Relaxed structures from a DFT study of interstitial B at the Σ5 (210)[001] symmetric tilt grain boundary in CsCl-type RuAl

They can include metastable forms and reference structures, such as a clean host or a free molecule. Learned potentials proposed many of the starting structures, and made any amorphous part.

A slab (Al102BRu102, net moment 1.7 μB), relaxed in r2SCAN with the first 36 atoms held:
205
Lattice="8.9491 0 0 0 13.3405 0 0 0 34.93" pbc="T T F"
Al 1.495 3.651 14.6
Al 4.478 3.651 14.6
Al 7.461 3.651 14.6
Ru 0.003 8.196 14.879
Ru 2.986 8.196 14.879
Ru 5.969 8.196 14.879
Ru 0.003 1.522 14.97
Ru 2.986 1.522 14.97
Ru 5.969 1.522 14.97
Al 1.495 12.817 15.51
Al 4.478 12.817 15.51
Al 7.461 12.817 15.51
Ru 1.495 6.225 15.707
Ru 4.478 6.225 15.707
Ru 7.461 6.225 15.707
Ru 0.003 10.901 16.637
Ru 2.986 10.901 16.637
Ru 5.969 10.901 16.637
Al 1.495 8.833 16.731
Al 4.478 8.833 16.731
Al 7.461 8.833 16.731
Al 1.495 2.046 16.805
Al 4.478 2.046 16.805
Al 7.461 2.046 16.805
Ru 0.003 4.036 16.999
Ru 2.986 4.036 16.999
Ru 5.969 4.036 16.999
Al 1.495 5.83 18.106
Al 4.478 5.83 18.106
Al 7.461 5.83 18.106
Al 1.495 12.474 18.094
Al 4.478 12.474 18.094
Al 7.461 12.474 18.094
Ru 0.003 7.904 18.471
Ru 2.986 7.904 18.471
Ru 5.969 7.904 18.471
B 1.494 11.787 5.826
Al 1.495 0.72 6.538
Al 4.51 0.731 6.544
Al 7.429 0.731 6.543
Al 1.496 7.326 6.502
Al 4.476 7.335 6.503
Al 7.463 7.335 6.503
Ru 2.992 5.443 7.02
Ru 5.969 5.446 7.016
Ru 8.948 5.442 7.02
Ru 3.009 12.152 6.974
Ru 5.97 12.154 7.03
Ru 8.929 12.152 6.974
Al 1.495 10.17 7.649
Al 1.496 3.531 7.734
Al 4.479 3.525 7.745
Al 7.46 3.526 7.745
Al 4.477 10.177 7.679
Al 7.463 10.177 7.679
Ru 0.006 1.563 8.31
Ru 2.983 1.562 8.31
Ru 5.97 1.575 8.345
Ru 0.007 8.201 8.281
Ru 2.984 8.202 8.281
Ru 5.97 8.213 8.277
Al 1.496 6.165 9.005
Al 4.481 6.167 9.004
Al 7.458 6.167 9.004
Al 1.495 12.863 9.018
Al 4.504 12.878 9.063
Al 7.436 12.877 9.063
Ru 0.013 10.867 9.638
Ru 2.977 10.868 9.638
Ru 0.005 4.182 9.709
Ru 2.986 4.182 9.709
Ru 5.97 4.181 9.712
Ru 5.97 10.863 9.657
Al 1.495 8.876 10.32
Al 4.474 8.885 10.319
Al 7.465 8.884 10.319
Al 1.495 2.229 10.422
Al 4.473 2.23 10.427
Al 7.466 2.23 10.427
Ru 0.006 0.223 11.001
Ru 2.985 0.223 11.001
Ru 5.97 0.225 11.023
Ru 0.002 6.86 10.977
Ru 2.989 6.86 10.977
Ru 5.97 6.865 10.975
Al 1.495 11.543 11.627
Al 4.472 11.539 11.629
Al 7.468 11.539 11.629
Al 1.495 4.878 11.652
Al 4.479 4.877 11.653
Al 7.461 4.877 11.653
Ru 0.005 9.559 12.337
Ru 2.986 9.558 12.337
Ru 5.97 9.56 12.334
Ru 0.005 2.964 12.471
Ru 2.986 2.964 12.471
Ru 5.97 2.961 12.472
Al 1.495 7.553 12.891
Al 4.479 7.555 12.892
Al 7.461 7.556 12.892
Al 1.495 0.891 12.957
Al 4.471 0.892 12.963
Al 7.468 0.892 12.963
Ru 0.005 12.204 13.643
Ru 2.986 12.204 13.643
Ru 5.97 12.205 13.641
Ru 0.003 5.591 13.731
Ru 2.987 5.591 13.731
Ru 5.97 5.592 13.731
Al 1.495 10.282 14.363
Al 4.478 10.282 14.36
Al 7.461 10.282 14.36
Ru 0.003 1.186 18.533
Ru 2.986 1.186 18.533
Ru 5.969 1.186 18.533
Al 1.495 3.239 19.197
Al 4.478 3.239 19.198
Al 7.461 3.239 19.198
Al 1.495 9.862 19.256
Al 4.478 9.863 19.254
Al 7.46 9.863 19.254
Ru 0.004 5.19 19.944
Ru 2.986 5.19 19.944
Ru 5.97 5.189 19.943
Ru 0.003 11.813 19.918
Ru 2.986 11.813 19.919
Ru 5.97 11.813 19.918
Al 1.495 0.503 20.577
Al 4.478 0.503 20.577
Al 7.461 0.503 20.577
Al 1.495 7.209 20.563
Al 4.478 7.209 20.562
Al 7.461 7.209 20.562
Ru 0.003 2.504 21.188
Ru 2.986 2.504 21.188
Ru 5.969 2.504 21.188
Ru 0.001 9.167 21.229
Ru 2.988 9.167 21.229
Ru 5.969 9.167 21.23
Al 1.495 4.486 21.914
Al 4.478 4.486 21.914
Al 7.46 4.486 21.914
Al 1.495 11.142 21.946
Al 4.479 11.143 21.946
Al 7.46 11.143 21.946
Ru 0.002 6.515 22.575
Ru 2.988 6.515 22.575
Ru 5.969 6.514 22.573
Ru 0.003 13.146 22.566
Ru 2.986 13.145 22.566
Ru 5.969 13.145 22.565
Al 1.494 1.825 23.181
Al 4.479 1.825 23.181
Al 7.459 1.825 23.181
Al 1.495 8.496 23.219
Al 4.482 8.493 23.232
Al 7.456 8.493 23.232
Ru 0.001 3.818 23.885
Ru 2.988 3.818 23.885
Ru 5.969 3.82 23.887
Ru 0.003 10.45 23.942
Ru 2.987 10.45 23.941
Ru 5.969 10.452 23.944
Al 1.495 5.824 24.502
Al 4.482 5.829 24.509
Al 7.456 5.829 24.51
Al 1.495 12.463 24.57
Al 4.478 12.461 24.568
Al 7.46 12.461 24.568
Ru 0 1.118 25.169
Ru 2.99 1.118 25.169
Ru 5.969 1.116 25.171
Ru 0.013 7.794 25.362
Ru 2.977 7.794 25.362
Ru 5.969 7.789 25.381
Al 1.495 3.058 25.827
Al 4.488 3.069 25.834
Al 7.451 3.069 25.834
Al 1.495 9.875 25.921
Al 4.477 9.859 25.924
Al 7.462 9.859 25.924
Ru 0.008 5.101 26.471
Ru 2.982 5.1 26.471
Ru 5.969 5.133 26.498
Ru 0 11.908 26.662
Ru 2.991 11.908 26.661
Ru 5.97 11.901 26.663
Al 1.495 0.565 27.178
Al 4.482 0.566 27.184
Al 7.458 0.566 27.184
Ru 1.495 7.076 27.325
Ru 4.419 7.081 27.334
Ru 7.52 7.082 27.334
Ru 0.004 2.542 27.848
Ru 2.986 2.542 27.847
Ru 5.97 2.544 27.858
Ru 0.021 9.13 27.889
Ru 2.971 9.13 27.889
Ru 5.97 9.087 27.878
Al 1.495 4.471 28.374
Al 4.472 4.474 28.381
Al 7.468 4.474 28.381
Al 4.485 11.035 28.425
Al 7.455 11.034 28.425
Al 1.496 11.069 28.432
